Relaxed structures: Ca4N2ClI

Biaxial strain was applied to Ca4N2ClI in the (11-20) plane. Positive strain is tensile. Indices refer to the conventional cell of the ordered crystal (R-3m). The atoms and the rest of the lattice relaxed, so that the only stress is the imposed one.

Ca4N2ClI (R-3m), relaxed in LDA (VASP):
{"group": "R-3m", "cell": {"a": 3.645, "c": 40.494}, "sites": [["Ca", "6c", 0, 0, 0.1179], ["Ca", "6c", 0, 0, 0.3924], ["Cl", "3b", 0, 0, 0.5], ["I", "3a", 0, 0, 0], ["N", "6c", 0, 0, 0.2448]]}

Ca4N2ClI (R-3m), relaxed in GAM (VASP):
{"group": "R-3m", "cell": {"a": 3.787, "c": 42.279}, "sites": [["Ca", "6c", 0, 0, 0.1174], ["Ca", "6c", 0, 0, 0.393], ["Cl", "3b", 0, 0, 0.5], ["I", "3a", 0, 0, 0], ["N", "6c", 0, 0, 0.2447]]}

Ca4N2ClI (R-3m), relaxed in r2SCAN+D4 (our DFT code):
{"group": "R-3m", "cell": {"a": 3.72, "c": 41.31}, "sites": [["Ca", "6c", 0, 0, 0.1175], ["Ca", "6c", 0, 0, 0.3925], ["Cl", "3b", 0, 0, 0.5], ["I", "3a", 0, 0, 0], ["N", "6c", 0, 0, 0.2449]]}

Ca4N2ClI (R-3m), -2.4% biaxial strain in the (11-20) plane, relaxed in HSE06 (our DFT code):
{"group": "C2/m", "cell": {"a": 6.303, "b": 3.776, "c": 13.719, "beta": 98.81}, "sites": [["Ca", "4i", 0.1051, 0.5, 0.8228], ["Ca", "4i", 0.1167, 0, 0.3527], ["Cl", "2d", 0, 0.5, 0.5], ["I", "2a", 0, 0, 0], ["N", "4i", 0.2441, 0, 0.735]]}

Ca4N2ClI (R-3m), -2.4% biaxial strain in the (11-20) plane, relaxed in PBEsol (our DFT code):
{"group": "C2/m", "cell": {"a": 6.239, "b": 3.739, "c": 13.551, "beta": 98.83}, "sites": [["Ca", "4i", 0.106, 0.5, 0.8236], ["Ca", "4i", 0.1171, 0, 0.3539], ["Cl", "2d", 0, 0.5, 0.5], ["I", "2a", 0, 0, 0], ["N", "4i", 0.2443, 0, 0.7348]]}

Ca4N2ClI (R-3m), -2.4% biaxial strain in the (11-20) plane, relaxed in r2SCAN (our DFT code):
{"group": "C2/m", "cell": {"a": 6.308, "b": 3.779, "c": 13.657, "beta": 98.86}, "sites": [["Ca", "4i", 0.1055, 0.5, 0.823], ["Ca", "4i", 0.1168, 0, 0.3535], ["Cl", "2d", 0, 0.5, 0.5], ["I", "2a", 0, 0, 0], ["N", "4i", 0.2442, 0, 0.7346]]}

Ca4N2ClI (R-3m), -2.4% biaxial strain in the (11-20) plane, relaxed in GAM (VASP):
{"group": "C2/m", "cell": {"a": 6.401, "b": 3.836, "c": 13.919, "beta": 98.82}, "sites": [["Ca", "4i", 0.1044, 0.5, 0.8219], ["Ca", "4i", 0.1156, 0, 0.3533], ["Cl", "2d", 0, 0.5, 0.5], ["I", "2a", 0, 0, 0], ["N", "4i", 0.2443, 0, 0.734]]}

Ca4N2ClI (R-3m), -2.4% biaxial strain in the (11-20) plane, relaxed in r2SCAN+D4 (our DFT code):
{"group": "C2/m", "cell": {"a": 6.289, "b": 3.768, "c": 13.602, "beta": 98.87}, "sites": [["Ca", "4i", 0.1057, 0.5, 0.8232], ["Ca", "4i", 0.1169, 0, 0.3537], ["Cl", "2d", 0, 0.5, 0.5], ["I", "2a", 0, 0, 0], ["N", "4i", 0.2442, 0, 0.7346]]}

Ca4N2ClI (R-3m), -1.2% biaxial strain in the (11-20) plane, relaxed in HSE06 (our DFT code):
{"group": "C2/m", "cell": {"a": 6.38, "b": 3.751, "c": 13.888, "beta": 98.81}, "sites": [["Ca", "4i", 0.106, 0.5, 0.8224], ["Ca", "4i", 0.1169, 0, 0.352], ["Cl", "2d", 0, 0.5, 0.5], ["I", "2a", 0, 0, 0], ["N", "4i", 0.2445, 0, 0.7351]]}

Ca4N2ClI (R-3m), -1.2% biaxial strain in the (11-20) plane, relaxed in PBEsol (our DFT code):
{"group": "C2/m", "cell": {"a": 6.315, "b": 3.714, "c": 13.717, "beta": 98.83}, "sites": [["Ca", "4i", 0.1066, 0.5, 0.8232], ["Ca", "4i", 0.1173, 0, 0.3533], ["Cl", "2d", 0, 0.5, 0.5], ["I", "2a", 0, 0, 0], ["N", "4i", 0.2446, 0, 0.7349]]}

Ca4N2ClI (R-3m), -1.2% biaxial strain in the (11-20) plane, relaxed in r2SCAN (our DFT code):
{"group": "C2/m", "cell": {"a": 6.385, "b": 3.754, "c": 13.825, "beta": 98.86}, "sites": [["Ca", "4i", 0.1063, 0.5, 0.8226], ["Ca", "4i", 0.1171, 0, 0.3529], ["Cl", "2d", 0, 0.5, 0.5], ["I", "2a", 0, 0, 0], ["N", "4i", 0.2445, 0, 0.7347]]}

Ca4N2ClI (R-3m), -1.2% biaxial strain in the (11-20) plane, relaxed in GAM (VASP):
{"group": "C2/m", "cell": {"a": 6.48, "b": 3.81, "c": 14.09, "beta": 98.82}, "sites": [["Ca", "4i", 0.1056, 0.5, 0.8214], ["Ca", "4i", 0.1163, 0, 0.3528], ["Cl", "2d", 0, 0.5, 0.5], ["I", "2a", 0, 0, 0], ["N", "4i", 0.2446, 0, 0.734]]}

Ca4N2ClI (R-3m), -1.2% biaxial strain in the (11-20) plane, relaxed in r2SCAN+D4 (our DFT code):
{"group": "C2/m", "cell": {"a": 6.367, "b": 3.743, "c": 13.77, "beta": 98.87}, "sites": [["Ca", "4i", 0.1064, 0.5, 0.8228], ["Ca", "4i", 0.1172, 0, 0.3531], ["Cl", "2d", 0, 0.5, 0.5], ["I", "2a", 0, 0, 0], ["N", "4i", 0.2445, 0, 0.7347]]}

Ca4N2ClI (R-3m), +1.2% biaxial strain in the (11-20) plane, relaxed in HSE06 (our DFT code):
{"group": "C2/m", "cell": {"a": 6.535, "b": 3.708, "c": 14.225, "beta": 98.81}, "sites": [["Ca", "4i", 0.109, 0.5, 0.8216], ["Ca", "4i", 0.1175, 0, 0.3508], ["Cl", "2d", 0, 0.5, 0.5], ["I", "2a", 0, 0, 0], ["N", "4i", 0.2458, 0, 0.7352]]}

Ca4N2ClI (R-3m), +1.2% biaxial strain in the (11-20) plane, relaxed in PBEsol (our DFT code):
{"group": "C2/m", "cell": {"a": 6.469, "b": 3.669, "c": 14.051, "beta": 98.83}, "sites": [["Ca", "4i", 0.1089, 0.5, 0.8224], ["Ca", "4i", 0.1179, 0, 0.352], ["Cl", "2d", 0, 0.5, 0.5], ["I", "2a", 0, 0, 0], ["N", "4i", 0.2455, 0, 0.7351]]}

Ca4N2ClI (R-3m), +1.2% biaxial strain in the (11-20) plane, relaxed in r2SCAN (our DFT code):
{"group": "C2/m", "cell": {"a": 6.54, "b": 3.71, "c": 14.161, "beta": 98.86}, "sites": [["Ca", "4i", 0.1089, 0.5, 0.8218], ["Ca", "4i", 0.1179, 0, 0.3517], ["Cl", "2d", 0, 0.5, 0.5], ["I", "2a", 0, 0, 0], ["N", "4i", 0.2455, 0, 0.7349]]}

Ca4N2ClI (R-3m), +1.2% biaxial strain in the (11-20) plane, relaxed in GAM (VASP):
{"group": "C2/m", "cell": {"a": 6.637, "b": 3.765, "c": 14.433, "beta": 98.82}, "sites": [["Ca", "4i", 0.1085, 0.5, 0.8204], ["Ca", "4i", 0.119, 0, 0.3517], ["Cl", "2d", 0, 0.5, 0.5], ["I", "2a", 0, 0, 0], ["N", "4i", 0.2447, 0, 0.7341]]}

Ca4N2ClI (R-3m), +1.2% biaxial strain in the (11-20) plane, relaxed in r2SCAN+D4 (our DFT code):
{"group": "C2/m", "cell": {"a": 6.521, "b": 3.7, "c": 14.104, "beta": 98.87}, "sites": [["Ca", "4i", 0.1089, 0.5, 0.822], ["Ca", "4i", 0.1179, 0, 0.3519], ["Cl", "2d", 0, 0.5, 0.5], ["I", "2a", 0, 0, 0], ["N", "4i", 0.2455, 0, 0.7349]]}

Ca4N2ClI (R-3m), +2.4% biaxial strain in the (11-20) plane, relaxed in HSE06 (our DFT code):
{"group": "C2/m", "cell": {"a": 6.613, "b": 3.689, "c": 14.394, "beta": 98.81}, "sites": [["Ca", "4i", 0.1112, 0.5, 0.8211], ["Ca", "4i", 0.118, 0, 0.3502], ["Cl", "2d", 0, 0.5, 0.5], ["I", "2a", 0, 0, 0], ["N", "4i", 0.2466, 0, 0.7353]]}

Ca4N2ClI (R-3m), +2.4% biaxial strain in the (11-20) plane, relaxed in PBEsol (our DFT code):
{"group": "C2/m", "cell": {"a": 6.545, "b": 3.65, "c": 14.217, "beta": 98.83}, "sites": [["Ca", "4i", 0.1107, 0.5, 0.822], ["Ca", "4i", 0.1183, 0, 0.3514], ["Cl", "2d", 0, 0.5, 0.5], ["I", "2a", 0, 0, 0], ["N", "4i", 0.2462, 0, 0.7352]]}

Ca4N2ClI (R-3m), +2.4% biaxial strain in the (11-20) plane, relaxed in r2SCAN (our DFT code):
{"group": "C2/m", "cell": {"a": 6.618, "b": 3.691, "c": 14.328, "beta": 98.86}, "sites": [["Ca", "4i", 0.1108, 0.5, 0.8213], ["Ca", "4i", 0.1184, 0, 0.3511], ["Cl", "2d", 0, 0.5, 0.5], ["I", "2a", 0, 0, 0], ["N", "4i", 0.2462, 0, 0.735]]}

Ca4N2ClI (R-3m), +2.4% biaxial strain in the (11-20) plane, relaxed in LDA (VASP):
{"group": "C2/m", "cell": {"a": 6.465, "b": 3.603, "c": 13.99, "beta": 98.86}, "sites": [["Ca", "4i", 0.1101, 0.5, 0.8221], ["Ca", "4i", 0.1187, 0, 0.3526], ["Cl", "2d", 0, 0.5, 0.5], ["I", "2a", 0, 0, 0], ["N", "4i", 0.2458, 0, 0.7346]]}

Ca4N2ClI (R-3m), +2.4% biaxial strain in the (11-20) plane, relaxed in GAM (VASP):
{"group": "C2/m", "cell": {"a": 6.716, "b": 3.745, "c": 14.604, "beta": 98.82}, "sites": [["Ca", "4i", 0.1127, 0.5, 0.82], ["Ca", "4i", 0.1187, 0, 0.3512], ["Cl", "2d", 0, 0.5, 0.5], ["I", "2a", 0, 0, 0], ["N", "4i", 0.2469, 0, 0.7341]]}

Ca4N2ClI (R-3m), +2.4% biaxial strain in the (11-20) plane, relaxed in r2SCAN+D4 (our DFT code):
{"group": "C2/m", "cell": {"a": 6.599, "b": 3.681, "c": 14.271, "beta": 98.87}, "sites": [["Ca", "4i", 0.1107, 0.5, 0.8216], ["Ca", "4i", 0.1185, 0, 0.3513], ["Cl", "2d", 0, 0.5, 0.5], ["I", "2a", 0, 0, 0], ["N", "4i", 0.2462, 0, 0.735]]}

Ca4N2ClI (R-3m), +2.4% biaxial strain in the (11-20) plane, other dimensions held, relaxed in HSE06 (our DFT code):
{"group": "C2/m", "cell": {"a": 6.613, "b": 3.728, "c": 14.394, "beta": 98.81}, "sites": [["Ca", "4i", 0.11, 0.5, 0.821], ["Ca", "4i", 0.1176, 0, 0.3501], ["Cl", "2d", 0, 0.5, 0.5], ["I", "2a", 0, 0, 0], ["N", "4i", 0.2462, 0, 0.7353]]}

Ca4N2ClI (R-3m), +2.4% biaxial strain in the (11-20) plane, other dimensions held, relaxed in PBEsol (our DFT code):
{"group": "C2/m", "cell": {"a": 6.545, "b": 3.69, "c": 14.217, "beta": 98.83}, "sites": [["Ca", "4i", 0.1098, 0.5, 0.8218], ["Ca", "4i", 0.1179, 0, 0.3513], ["Cl", "2d", 0, 0.5, 0.5], ["I", "2a", 0, 0, 0], ["N", "4i", 0.2459, 0, 0.7351]]}

Ca4N2ClI (R-3m), +2.4% biaxial strain in the (11-20) plane, other dimensions held, relaxed in r2SCAN (our DFT code):
{"group": "C2/m", "cell": {"a": 6.618, "b": 3.731, "c": 14.328, "beta": 98.86}, "sites": [["Ca", "4i", 0.1098, 0.5, 0.8212], ["Ca", "4i", 0.118, 0, 0.351], ["Cl", "2d", 0, 0.5, 0.5], ["I", "2a", 0, 0, 0], ["N", "4i", 0.2459, 0, 0.7349]]}

Ca4N2ClI (R-3m), +2.4% biaxial strain in the (11-20) plane, other dimensions held, relaxed in GAM (VASP):
{"group": "C2/m", "cell": {"a": 6.716, "b": 3.787, "c": 14.604, "beta": 98.82}, "sites": [["Ca", "4i", 0.1109, 0.5, 0.8197], ["Ca", "4i", 0.1183, 0, 0.3511], ["Cl", "2d", 0, 0.5, 0.5], ["I", "2a", 0, 0, 0], ["N", "4i", 0.2462, 0, 0.7341]]}

Ca4N2ClI (R-3m), +2.4% biaxial strain in the (11-20) plane, other dimensions held, relaxed in r2SCAN+D4 (our DFT code):
{"group": "C2/m", "cell": {"a": 6.599, "b": 3.72, "c": 14.271, "beta": 98.87}, "sites": [["Ca", "4i", 0.1097, 0.5, 0.8214], ["Ca", "4i", 0.118, 0, 0.3512], ["Cl", "2d", 0, 0.5, 0.5], ["I", "2a", 0, 0, 0], ["N", "4i", 0.2458, 0, 0.735]]}
